Relaxed structures from a DFT study of gaseous SeOF2; name: difluorooxoselenium

They can include metastable forms and fragments. An ion may have rearranged or come apart. Learned potentials proposed many of the starting structures.

The neutral form of SeOF2 (2 F, 1 O and 1 Se atoms, singlet), relaxed in ωB97X-D3(BJ):
4
pbc="F F F"
Se -0.181 -0.558 0.041
O -1.089 0.308 0.991
F -0.164 0.316 -1.453
F 1.435 -0.065 0.421

The cation of SeOF2 (2 F, 1 O and 1 Se atoms, charge +1, doublet), relaxed in ωB97X-D3(BJ):
4
pbc="F F F"
Se -0.168 -0.585 0.038
O -1.015 0.552 0.985
F -0.21 0.187 -1.432
F 1.393 -0.154 0.409

The anion of SeOF2 (2 F, 1 O and 1 Se atoms, charge -1, doublet), relaxed in ωB97X-D3(BJ):
4
pbc="F F F"
Se 0.222 -0.073 -0.208
O -0.931 0.308 0.871
F -0.901 0.168 -1.779
F 1.61 -0.403 1.116
